Relaxed surfaces of LiSr2O5 (P21/c)

Miller indices refer to the conventional cell with roughly a = 16.4 Å, b = 3.6 Å, c = 7.2 Å, beta = 101.0°. A slab's termination, or an adsorbate's site, needn't be the most stable one. Unless it was free, the lattice is the bulk crystal's, which may come from another functional.

A (30-2) slab (16 Li, 80 O and 32 Sr atoms), relaxed in r2SCAN:
128
Lattice="3.6661 0 0 0 35.8062 0 0 0 27.0379" pbc="T T F"
O 1.738 10.148 7.708
O 0.095 28.051 7.708
O 1.632 6.554 7.831
O 0.201 24.457 7.831
O 1.645 13.626 7.891
O 0.188 31.529 7.891
O 2.15 2.741 8.106
O 3.349 20.644 8.106
Li 0.251 14.937 8.237
Li 1.582 32.84 8.237
Sr 3.469 11.982 8.443
Sr 2.03 29.885 8.443
Sr 3.579 8.439 8.552
Sr 1.92 26.342 8.552
Sr 3.468 4.855 8.717
O 0.569 16.739 8.698
Sr 2.032 22.758 8.717
O 1.264 34.642 8.698
Sr 0.313 1.127 8.939
Sr 1.52 19.03 8.939
O 2.341 14.133 9.134
O 3.159 32.037 9.134
O 1.661 10.277 9.197
O 0.172 28.18 9.197
O 1.777 6.734 9.31
O 0.057 24.637 9.31
O 1.643 3.227 9.434
O 0.19 21.13 9.434
O 3.388 17.438 9.723
O 2.111 35.341 9.723
Li 2.04 15.992 9.78
Li 3.46 33.895 9.78
O 0.275 12.177 10.953
Li 1.829 13.542 10.986
O 1.558 30.08 10.953
Li 0.004 31.445 10.986
O 3.329 8.428 11.081
O 2.17 26.331 11.081
O 0.174 4.782 11.226
O 1.659 22.685 11.226
O 3.422 1.166 11.398
O 2.077 19.07 11.398
Sr 2.058 10.547 11.647
O 1.415 15.327 11.637
Sr 3.441 28.45 11.647
O 0.418 33.231 11.637
Sr 1.507 6.852 11.788
Sr 0.326 24.755 11.788
Sr 2.002 3.199 11.965
Sr 3.498 21.103 11.965
O 3.238 12.681 12.186
Sr 0.237 17.458 12.196
O 2.261 30.584 12.186
Sr 1.596 35.361 12.196
O 0.238 8.954 12.351
O 1.595 26.857 12.351
O 3.33 5.26 12.544
O 2.169 23.163 12.544
O 0.19 1.602 12.754
O 1.643 19.505 12.754
Li 0.024 14.434 12.87
O 2.111 15.774 12.894
Li 1.809 32.337 12.87
O 3.388 33.677 12.894
O 1.555 10.66 14.144
O 0.278 28.563 14.144
Li 3.642 11.999 14.168
Li 1.857 29.902 14.168
O 2.023 6.929 14.284
O 3.476 24.832 14.284
O 1.497 3.271 14.494
O 0.336 21.174 14.494
O 3.428 17.48 14.687
O 2.071 35.383 14.687
Sr 3.429 8.976 14.842
Sr 2.07 26.879 14.842
O 0.428 13.752 14.852
O 1.405 31.655 14.852
Sr 0.168 5.331 15.073
Sr 1.665 23.234 15.073
Sr 3.34 1.678 15.25
Sr 2.159 19.581 15.25
O 2.251 11.106 15.401
Sr 1.608 15.886 15.391
O 3.248 29.009 15.401
Sr 0.225 33.789 15.391
O 1.589 7.364 15.64
O 0.244 25.267 15.64
O 2.007 3.749 15.812
O 3.492 21.652 15.812
O 1.496 0.102 15.957
O 0.337 18.006 15.957
Li 1.837 12.892 16.052
O 3.391 14.257 16.084
Li 3.662 30.795 16.052
O 2.109 32.16 16.084
O 0.278 8.996 17.315
Li 1.626 10.442 17.258
O 1.555 26.899 17.315
Li 0.207 28.345 17.258
O 3.476 5.303 17.604
O 2.023 23.206 17.604
O 3.61 1.796 17.728
O 1.89 19.699 17.728
O 2.005 16.157 17.841
O 3.495 34.06 17.841
O 1.325 12.3 17.904
O 0.508 30.203 17.904
Sr 2.146 7.403 18.099
Sr 3.353 25.306 18.099
Sr 1.635 3.675 18.321
O 3.097 9.694 18.34
Sr 0.199 21.578 18.321
O 2.402 27.597 18.34
Sr 1.746 0.092 18.486
Sr 0.087 17.995 18.486
Sr 0.197 14.452 18.595
Sr 1.636 32.355 18.595
Li 3.415 11.497 18.801
Li 2.084 29.4 18.801
O 0.317 5.789 18.932
O 1.516 23.692 18.932
O 2.021 12.807 19.147
O 3.478 30.71 19.147
O 3.466 1.976 19.207
O 2.034 19.879 19.207
O 1.929 16.286 19.33
O 3.571 34.189 19.33

A (20-1) slab (8 Li, 40 O and 16 Sr atoms), relaxed in r2SCAN:
64
Lattice="3.6661 0 0 0 19.7327 0 0 0 27.326" pbc="T T F"
O 1.135 6.81 7.657
Li 2.958 6.19 7.823
O 1.922 10.704 8.029
O 1.854 14.225 8.494
Sr 0.117 8.936 8.658
O 1.874 7.205 8.918
O 1.84 17.694 8.927
Sr 0.04 12.41 9.073
O 1.879 10.592 9.521
Sr 0.023 15.887 9.518
O 1.735 1.388 9.616
O 1.889 14.056 9.983
Sr 3.578 19.35 9.956
Li 0.138 2.522 10.092
O 1.782 17.562 10.417
O 0.532 4.179 10.836
O 2.364 1.541 10.982
O 3.372 8.163 11.015
Sr 1.528 6.391 11.371
O 0.316 11.834 11.543
Li 1.991 3.277 11.85
O 3.382 4.7 11.984
Sr 2.129 10.133 11.976
O 3.466 15.444 12.015
O 0.3 8.418 12.357
O 0.32 19.079 12.441
Sr 1.641 13.783 12.494
Li 1.812 0.694 12.704
O 3.45 12.076 12.913
Sr 2.099 17.371 12.897
O 0.275 15.688 13.41
O 1.425 2.371 13.619
O 3.258 19.433 13.707
O 2.108 6.116 13.916
Sr 0.266 4.434 14.429
O 1.617 9.729 14.413
Li 3.645 1.378 14.622
Sr 3.474 8.022 14.832
O 2.153 2.726 14.885
O 2.133 13.387 14.969
O 1.633 6.361 15.311
O 1.549 17.104 15.342
Sr 0.296 11.671 15.35
Li 0.158 18.528 15.476
O 2.149 9.971 15.783
Sr 3.361 15.414 15.955
O 0.531 0.531 16.344
O 1.539 13.642 16.311
O 2.365 17.626 16.49
O 3.615 4.243 16.909
Li 1.971 19.283 17.234
O 0.056 7.749 17.343
Sr 1.745 2.455 17.37
O 3.568 0.684 17.71
Sr 1.856 5.918 17.808
O 0.046 11.213 17.805
Sr 1.873 9.395 18.253
O 0.007 4.11 18.399
O 0.041 14.6 18.408
Sr 1.951 12.869 18.668
O 0.021 7.58 18.832
O 0.089 11.101 19.297
Li 1.125 15.615 19.503
O 2.968 14.995 19.669

A (10-1) slab (8 Li, 40 O and 16 Sr atoms), relaxed in r2SCAN:
64
Lattice="3.6661 0 0 0 16.6586 0 0 0 31.0419" pbc="T T F"
O 1.668 14.002 8.318
O 1.717 10.638 8.704
Li 0.553 15.368 8.902
Sr 3.475 12.536 9.065
O 2.361 14.881 9.335
O 1.724 7.193 9.519
Sr 3.582 9.139 9.876
O 1.687 11.026 10.149
O 2.107 3.571 10.45
Sr 3.562 5.693 10.719
O 1.789 7.608 10.957
Li 1.851 14.739 11.276
O 0.293 13.342 11.468
Sr 0.266 2.153 11.632
O 1.287 16.556 11.664
O 1.737 4.221 11.75
O 3.35 9.688 12.35
Sr 2.065 11.879 12.479
O 3.239 14.06 12.579
O 2.098 0.694 12.651
Li 3.578 15.949 12.926
O 0.229 6.122 13.204
Sr 1.53 8.287 13.346
O 0.254 10.459 13.491
O 3.45 2.595 14.05
Sr 2.058 4.713 14.215
O 3.355 6.864 14.38
Li 3.612 13.796 14.648
O 1.583 12.505 14.914
O 0.415 15.641 14.948
Sr 1.63 1.152 15.105
O 0.246 3.287 15.283
O 2.079 8.856 15.759
Sr 3.463 10.991 15.937
O 2.248 13.16 16.094
O 3.416 16.297 16.128
Li 1.779 15.006 16.394
O 1.522 5.279 16.662
Sr 0.225 7.43 16.827
O 1.617 9.548 16.991
O 2.087 1.684 17.551
Sr 3.363 3.856 17.696
O 2.062 6.021 17.837
Li 1.745 12.853 18.116
O 0.265 11.449 18.391
O 1.406 14.742 18.463
Sr 0.232 0.264 18.563
O 1.517 2.455 18.692
O 3.57 7.922 19.292
Sr 2.099 9.99 19.41
O 3.12 12.246 19.378
O 2.127 15.46 19.573
Li 0.018 14.062 19.766
O 3.622 4.535 20.085
Sr 1.729 6.45 20.323
O 0.274 8.572 20.592
O 3.52 1.117 20.892
Sr 1.749 3.004 21.166
O 3.557 4.95 21.522
O 0.528 13.921 21.707
Sr 1.642 16.266 21.977
Li 2.386 13.434 22.14
O 3.55 1.504 22.338
O 3.501 14.799 22.724
